Relaxed point defects in Rb2BrClF8 (Immm)

Each is one defect in a periodic cell, named by the atoms that it adds and removes. Nearby atoms may have rearranged, and its site needn't be the most stable one. Unless it was free, the lattice is the bulk crystal's, which may come from another functional.

Se in place of one Br atom (Br4Cl5F40Rb10Se, charge -1, atomic moments summing to 1.7 μB), loosely relaxed in r2SCAN:
60
Lattice="-7.9626 -3.2969 5.8536 -7.9626 -3.2969 -5.8536 2.6542 -9.8907 5.8536" pbc="T T T"
Rb -7.767 -3.438 -2.422
F -8.059 -6.583 -1.911
F -5.28 -4.765 -1.799
F -10.597 -4.576 -1.273
F -5.315 -8.648 -1.241
F -7.948 -8.548 -0.055
F -2.59 -1.849 -0.093
F -7.974 -11.239 0.03
Cl -5.314 -9.925 0.048
Br -13.279 -6.594 -0.005
Br -7.998 -6.643 0.013
Br -2.653 -6.584 0.02
F -2.595 -4.696 0.004
Cl -5.32 -3.299 -0.004
F -8.04 -4.751 0.113
F -13.247 -8.486 0.203
F -0.016 -1.993 1.246
F -5.303 -11.209 1.332
F -10.599 -11.127 1.25
F -10.564 -8.603 1.25
F -10.687 -4.583 1.308
F -5.297 -4.597 1.277
F -5.298 -8.653 1.359
F -7.881 -13.178 1.911
F -7.941 -6.756 1.932
F -2.698 -6.556 1.937
F -13.298 -6.311 1.882
Rb -2.876 -3.147 2.428
Rb -13.327 -10.144 2.48
Rb -2.652 -9.959 2.505
Rb -7.878 -9.88 2.546
Rb -0.038 -6.615 3.302
Rb -10.58 -12.934 3.374
Rb -10.829 -6.687 3.359
Rb -5.314 -6.546 3.351
F -10.534 -9.941 3.943
F -0.015 -9.767 3.918
F -5.223 -9.946 3.961
F -5.285 -3.571 3.957
F -2.658 -7.834 4.496
F -7.894 -5.337 4.52
F -2.662 -5.277 4.525
F -13.319 -14.471 4.6
F -7.98 -11.922 4.572
F -2.679 -11.876 4.576
F -7.941 -7.886 4.561
F -10.64 -14.592 5.641
Br 0.024 -9.845 5.84
F -5.275 -8.047 5.775
Cl -7.954 -6.582 5.834
Cl -2.652 -6.556 5.808
Cl -7.981 -13.202 5.87
F -10.65 -11.785 5.939
F -5.385 -11.757 5.859
Se -5.007 -9.922 5.853
F -8.032 -11.926 7.167
F -7.994 -7.832 7.155
F -2.742 -11.676 7.606
F -5.382 -9.846 7.742
Rb -5.116 -13.089 8.348

Se in place of one Br atom (Br4Cl5F40Rb10Se, charge +1), loosely relaxed in r2SCAN:
60
Lattice="-7.9626 -3.2969 5.8536 -7.9626 -3.2969 -5.8536 2.6542 -9.8907 5.8536" pbc="T T T"
Rb -7.938 -3.314 -2.587
F -7.982 -6.454 -1.926
F -5.295 -8.634 -1.308
F -5.329 -4.555 -1.289
F -10.645 -4.469 -1.277
F -7.995 -11.351 0.001
Cl -5.299 -9.895 -0.002
F -7.992 -8.362 -0.001
Br -13.272 -6.64 -0.003
Br -7.983 -6.466 -0.002
F -2.613 -4.706 -0.004
F -7.975 -4.553 -0.004
Cl -5.297 -3.284 0
F -2.613 -1.964 -0.004
F -10.664 -11.153 1.305
F -5.293 -11.158 1.307
F -10.693 -8.617 1.289
F -5.296 -8.627 1.301
F -5.327 -4.553 1.291
F -10.639 -4.467 1.278
F -0.022 -2.14 1.278
F -7.965 -13.269 1.925
F -13.279 -6.641 1.922
F -2.635 -6.606 1.921
F -7.988 -6.453 1.925
Rb -8.093 -9.879 2.38
Rb -2.676 -9.899 2.515
Rb -2.691 -3.289 2.524
Rb -13.25 -9.872 2.581
Rb -7.934 -3.32 2.589
Rb -10.643 -13.19 3.33
Rb -10.659 -6.585 3.32
Rb -5.286 -6.58 3.269
Rb -0.144 -6.589 3.473
F 0.002 -9.966 3.923
F -10.588 -9.9 3.926
F -5.306 -3.343 3.928
F -5.765 -9.902 4.074
F -2.634 -11.909 4.545
F -2.708 -7.861 4.548
F -13.256 -14.46 4.553
F -7.721 -11.81 4.555
F -7.714 -7.988 4.559
F -7.987 -5.44 4.579
F -2.736 -5.321 4.562
F -10.578 -14.634 5.85
F -5.355 -5.259 5.848
Cl -7.883 -13.13 5.851
F -10.556 -11.808 5.851
F -5.074 -11.248 5.867
Br 0.002 -9.96 5.85
Br -10.575 -9.902 5.85
Se -6.165 -9.902 5.864
F -5.095 -8.541 5.864
Cl -7.881 -6.667 5.855
Cl -2.719 -6.591 5.853
F -7.712 -11.803 7.145
F -7.71 -7.993 7.149
F -2.63 -11.908 7.161
F -5.771 -9.9 7.654

Se in place of one Br atom (Br4Cl5F40Rb10Se, atomic moments summing to 0.9 μB), loosely relaxed in r2SCAN:
60
Lattice="-7.9626 -3.2969 5.8536 -7.9626 -3.2969 -5.8536 2.6542 -9.8907 5.8536" pbc="T T T"
Rb -7.969 -3.308 -2.658
F -7.994 -6.743 -2.048
F -10.654 -4.511 -1.351
F -5.317 -8.688 -1.338
F -5.315 -4.596 -1.334
F -8.013 -4.681 -0.223
Br -7.987 -6.589 -0.117
Cl -5.296 -3.316 -0.057
Cl -10.638 -9.781 0.015
F -7.974 -8.475 0.021
Br -13.301 -6.573 -0.023
Br -2.677 -6.622 0.016
F -2.708 -1.855 0.016
F -7.983 -11.248 0.082
Cl -5.309 -9.825 0.082
F -2.703 -4.729 0.115
F -10.686 -4.552 1.222
F -5.399 -4.588 1.247
F -10.656 -8.457 1.255
F -5.276 -8.434 1.273
F 0.054 -2.095 1.349
F -10.545 -10.975 1.386
F -5.313 -10.954 1.527
F -8.009 -6.475 1.79
F -8.011 -13.189 1.945
F -2.633 -6.723 1.939
F -13.287 -6.585 1.897
Rb -7.927 -3.398 2.322
Rb -13.238 -9.805 2.504
Rb -8.068 -9.814 2.534
Rb -2.679 -9.813 2.55
Rb -2.729 -3.229 2.509
Rb -10.772 -13.222 3.241
Rb -0.061 -6.638 3.443
Rb -10.59 -6.492 3.363
Rb -5.516 -6.53 3.378
F -10.673 -9.828 3.95
F -0.057 -9.802 3.945
F -5.335 -3.251 3.902
F -8.08 -5.06 4.315
F -5.963 -9.292 4.418
F -2.524 -11.966 4.483
F -7.847 -11.851 4.541
F -8.227 -7.728 4.463
F -2.745 -5.261 4.534
F -2.661 -7.793 4.611
F -13.307 -14.499 4.793
F -5.022 -11.466 5.501
Cl -7.964 -13.172 5.804
F -10.59 -11.82 5.771
Cl -8.056 -6.563 5.831
F -5.329 -5.188 5.838
F -10.639 -14.568 5.854
Br -0.038 -9.855 5.875
Se -5.979 -10.04 6.136
F -4.491 -9.173 6.279
F -7.935 -11.901 7.134
F -2.625 -11.942 7.101
F -6.735 -8.554 7.06
F -5.521 -10.596 7.87

Se in place of one Br atom (Br4Cl5F40Rb10Se, charge -2, atomic moments summing to 0.8 μB), loosely relaxed in r2SCAN:
60
Lattice="-7.9626 -3.2969 5.8536 -7.9626 -3.2969 -5.8536 2.6542 -9.8907 5.8536" pbc="T T T"
F -5.244 -4.893 -2.354
Rb -7.578 -3.549 -2.42
F -8.086 -6.601 -1.891
F -10.514 -4.517 -1.259
F -5.294 -8.698 -1.22
Cl -10.6 -9.777 -0.068
F -2.542 -1.814 -0.144
F -7.901 -8.56 -0.049
Br -13.283 -6.59 -0.009
Br -8.017 -6.649 0.028
Cl -5.319 -3.305 -0.001
F -8.024 -11.214 0.052
Cl -5.327 -9.984 0.061
Br -2.623 -6.483 0.071
F -8.074 -4.771 0.148
F -2.548 -4.613 0.052
F -13.242 -8.45 0.39
F -10.626 -11.053 1.229
F -10.467 -8.544 1.21
F -5.349 -11.276 1.318
F -5.29 -4.681 1.274
F -10.715 -4.55 1.3
F -0.085 -2.072 1.254
F -5.245 -8.715 1.399
F -13.319 -6.034 1.811
F -7.838 -13.165 1.898
F -7.907 -6.78 1.945
F -2.716 -6.453 1.981
Rb -13.412 -10.384 2.399
Rb -3.077 -3.006 2.414
Rb -7.838 -9.875 2.545
Rb -2.644 -9.905 2.529
Rb -7.598 -3.163 2.489
Rb -5.311 -6.581 3.328
Rb -0.064 -6.616 3.314
Rb -10.52 -12.674 3.445
Rb -11.005 -6.727 3.367
F -5.195 -10.05 3.925
F -0.051 -9.701 3.915
F -10.419 -9.819 3.998
F -5.267 -3.828 4.016
F -7.861 -7.904 4.532
F -2.701 -7.772 4.46
F -7.845 -5.351 4.547
F -2.614 -5.204 4.517
F -13.427 -14.506 4.622
F -7.949 -11.86 4.595
F -2.703 -11.795 4.582
F -10.645 -14.622 5.428
F -5.241 -8.126 5.692
F -5.415 -11.827 5.825
Se -5.043 -10.019 5.814
Br 0.028 -9.825 5.834
Cl -7.943 -6.618 5.828
Cl -7.984 -13.166 5.88
F -10.659 -11.696 6.017
F -8.012 -7.915 7.122
F -8.092 -11.892 7.187
F -5.478 -9.939 7.68
F -2.774 -11.532 8.124

One interstitial H atom (Br5Cl5F40HRb10, charge +1), loosely relaxed in r2SCAN:
61
Lattice="-7.9626 -3.2969 5.8536 -7.9626 -3.2969 -5.8536 2.6542 -9.8907 5.8536" pbc="T T T"
H -5.329 -2.776 -2.756
F -7.941 -6.529 -1.931
F -5.311 -8.669 -1.331
F -10.689 -4.603 -1.28
F -5.3 -4.75 -1.095
F -2.797 -1.898 -0.095
F -7.973 -11.286 0.018
Cl -5.298 -9.906 -0.003
Cl -10.616 -9.848 -0.003
F -7.945 -8.475 -0.036
Br -13.269 -6.611 0.006
Br -7.918 -6.586 -0.01
F -7.911 -4.671 0.04
F -2.695 -4.635 0.036
Cl -5.332 -3.431 0.039
F -10.612 -11.093 1.317
F -5.281 -11.145 1.331
F -10.609 -8.553 1.26
F -5.312 -8.595 1.257
F -10.661 -4.546 1.317
F -5.282 -4.524 1.257
F -0.007 -1.967 1.263
F -8.083 -13.257 1.893
F -7.856 -6.615 1.915
F -2.693 -6.602 1.898
F -13.202 -6.868 2.144
Rb -2.676 -9.637 2.438
Rb -13.253 -9.9 2.514
Rb -7.955 -9.871 2.506
Rb -2.527 -3.25 2.517
Rb -10.656 -13.175 3.311
Rb -5.557 -13.204 3.314
Rb -10.389 -6.624 3.309
Rb -0.013 -6.579 3.326
Rb -5.296 -6.732 3.379
F -2.755 -12.035 3.924
F -10.595 -9.759 3.906
F -5.303 -9.814 3.923
F -0.061 -9.81 3.9
F -5.349 -3.243 4.035
F -8.001 -11.945 4.524
F -7.929 -5.296 4.523
F -2.668 -5.301 4.522
F -13.24 -14.504 4.591
F -7.938 -7.85 4.567
F -2.675 -7.846 4.58
F -10.608 -11.732 5.744
F -5.302 -5.181 5.747
Cl -8 -13.19 5.848
F -5.25 -11.812 5.772
Br -5.304 -9.907 5.843
Br -0.096 -9.88 5.817
Br -10.618 -9.84 5.82
Cl -7.951 -6.556 5.844
F -10.617 -14.623 5.902
F -5.329 -8.01 5.921
F -2.697 -12.074 7.143
F -7.97 -11.892 7.11
F -7.98 -7.8 7.157
F -5.316 -9.999 7.77
Rb -5.471 -13.116 8.365

One interstitial H atom (Br5Cl5F40HRb10, charge -1, atomic moments summing to 1.8 μB), loosely relaxed in r2SCAN:
61
Lattice="-7.9626 -3.2969 5.8536 -7.9626 -3.2969 -5.8536 2.6542 -9.8907 5.8536" pbc="T T T"
Rb -7.812 -3.556 -2.364
F -8.2 -6.571 -1.869
F -5.292 -7.795 -1.403
F -5.367 -5.522 -1.291
F -5.282 -2.201 -1.338
H -5.332 -6.668 -1.238
F -10.639 -4.551 -1.205
F -8.015 -11.291 -0.035
F -8.021 -8.537 0.023
Br -13.243 -6.521 -0.016
F -2.579 -4.661 0.019
F -2.612 -1.901 -0.022
Cl -5.297 -9.931 0.101
Br -8.04 -6.641 0.053
Cl -5.302 -3.302 0.105
F -8.059 -4.743 0.171
F -10.636 -11.127 1.227
F -10.648 -8.584 1.217
F 0.025 -2.013 1.218
F -10.644 -4.564 1.389
F -5.277 -8.766 1.483
F -5.343 -4.421 1.528
F -5.253 -11.504 1.615
F -7.975 -13.182 1.937
F -13.213 -6.757 1.92
F -7.962 -6.722 1.97
F -2.651 -6.49 1.958
Rb -13.248 -9.82 2.055
Rb -7.797 -10.043 2.498
Rb -2.817 -3.145 2.498
Rb -2.711 -9.98 2.6
Rb -5.306 -6.623 3.205
Rb -10.647 -6.668 3.357
Rb 0.076 -6.482 3.358
Rb -10.772 -12.946 3.479
F 0 -9.901 3.94
F -5.267 -10.041 3.958
F -10.397 -9.91 3.969
F -5.34 -3.014 3.959
F -13.284 -14.368 4.545
F -7.957 -7.889 4.515
F -2.633 -7.837 4.485
F -8.003 -5.343 4.475
F -2.634 -5.291 4.488
F -7.938 -11.911 4.65
F -5.288 -8.03 5.636
F -5.321 -5.115 5.553
Br -5.313 -9.927 5.846
Cl -7.951 -6.597 5.784
Cl -2.646 -6.563 5.775
Cl -7.961 -13.176 5.946
F -5.325 -11.813 5.913
Br -10.516 -9.855 5.896
Br 0.008 -9.892 5.86
F -10.577 -14.534 5.971
F -10.531 -11.751 6.01
F -7.894 -7.85 7.096
F -7.911 -11.897 7.242
F -2.696 -11.569 7.418
F -5.347 -9.766 7.782
Rb -5.236 -13.083 8.426

One interstitial H atom (Br5Cl5F40HRb10, atomic moments summing to 0.9 μB), loosely relaxed in r2SCAN:
61
Lattice="-7.9626 -3.2969 5.8536 -7.9626 -3.2969 -5.8536 2.6542 -9.8907 5.8536" pbc="T T T"
H -5.378 -2.706 -2.937
F -7.989 -6.597 -1.941
F -5.296 -8.714 -1.36
F -10.706 -4.607 -1.287
F -5.324 -4.621 -1.155
F -2.686 -1.864 -0.064
F -7.967 -11.254 0.002
Cl -5.297 -9.952 -0.019
Cl -10.612 -9.844 0.025
F -7.934 -8.522 -0.04
Br -13.277 -6.628 0.007
Br -7.981 -6.622 -0.017
F -8.037 -4.726 -0.001
F -2.606 -4.635 -0.001
Cl -5.331 -3.34 0.103
F -5.311 -8.639 1.238
F -5.312 -11.176 1.314
F -10.611 -8.534 1.273
F -10.638 -4.532 1.305
F 0.014 -1.986 1.275
F -10.618 -11.086 1.361
F -5.278 -4.727 1.753
F -8.026 -13.191 1.895
F -7.973 -6.667 1.912
F -2.6 -6.597 1.871
F -13.213 -7 2.044
Rb -2.632 -9.475 2.394
Rb -7.969 -9.876 2.505
Rb -7.879 -3.328 2.456
Rb -2.76 -3.326 2.481
Rb -13.275 -9.874 2.575
Rb -10.632 -13.21 3.312
Rb 0.039 -6.591 3.317
Rb -5.495 -13.244 3.355
Rb -5.348 -6.815 3.377
Rb -10.493 -6.575 3.352
F -2.823 -11.862 3.587
F -5.343 -9.77 3.943
F 0.02 -9.804 3.898
F -10.616 -9.721 3.876
F -5.33 -3.129 4.038
F -7.992 -11.949 4.5
F -7.959 -5.32 4.539
F -2.643 -5.322 4.547
F -13.233 -14.556 4.581
F -7.958 -7.872 4.579
F -2.666 -7.854 4.619
F -10.625 -11.72 5.683
F -5.298 -5.198 5.675
Cl -8 -13.192 5.837
F -5.323 -11.785 5.769
Br -0.017 -9.858 5.818
Br -10.587 -9.814 5.791
Br -5.317 -9.895 5.869
Cl -7.953 -6.572 5.862
F -10.615 -14.635 6.047
F -5.314 -7.992 5.981
F -7.946 -11.884 7.092
F -2.68 -11.93 7.236
F -7.965 -7.82 7.173
F -5.304 -9.999 7.788

One interstitial H atom (Br5Cl5F40HRb10, charge -2, atomic moments summing to 0.9 μB), loosely relaxed in r2SCAN:
61
Lattice="-7.9626 -3.2969 5.8536 -7.9626 -3.2969 -5.8536 2.6542 -9.8907 5.8536" pbc="T T T"
Rb -7.637 -3.729 -2.267
F -8.261 -6.617 -1.83
F -5.314 -7.763 -1.489
F -5.395 -5.508 -1.358
H -5.354 -6.65 -1.313
F -10.623 -4.549 -1.172
F -8.105 -11.309 -0.084
F -2.545 -1.91 -0.05
Cl -5.331 -9.971 0.02
Br -13.247 -6.56 -0.02
F -2.544 -4.629 0.035
F -8.067 -8.578 0.057
Br -8.089 -6.692 0.096
Cl -5.269 -3.274 0.066
F -8.083 -4.795 0.249
F -10.677 -11.119 1.2
F -10.671 -8.574 1.199
F 0.055 -2.022 1.194
F -5.281 -8.735 1.392
F -10.64 -4.574 1.412
F -5.326 -4.449 1.483
F -7.989 -13.189 1.899
F -5.186 -11.631 1.949
F -13.141 -6.824 1.919
Rb -13.235 -9.792 2.017
F -7.969 -6.788 2.002
F -2.622 -6.422 1.984
Rb -7.624 -10.21 2.452
Rb -2.855 -10.054 2.543
Rb -2.941 -3.021 2.476
Rb -5.3 -6.643 3.146
Rb -10.652 -6.673 3.369
Rb 0.115 -6.474 3.383
Rb -10.924 -12.807 3.569
F -0.013 -9.925 3.91
F -10.356 -9.888 4.001
F -5.264 -9.884 3.973
F -5.36 -3.088 3.973
F -7.981 -5.363 4.446
F -13.344 -14.462 4.47
F -2.56 -12.024 4.487
F -7.945 -7.913 4.512
F -2.674 -7.819 4.455
F -2.648 -5.27 4.477
F -7.954 -11.911 4.689
F -5.326 -5.151 5.516
F -5.296 -7.965 5.635
Br -5.329 -9.861 5.846
Br -0.005 -9.905 5.824
Cl -7.937 -6.609 5.764
Cl -2.667 -6.554 5.752
F -10.539 -14.575 5.932
F -5.337 -11.751 5.858
Br -10.49 -9.818 5.93
Cl -7.952 -13.175 5.976
F -10.491 -11.711 6.083
F -7.871 -7.857 7.085
F -7.884 -11.889 7.264
F -2.736 -11.429 7.676
F -5.387 -9.685 7.784
Rb -5.123 -13.03 8.351
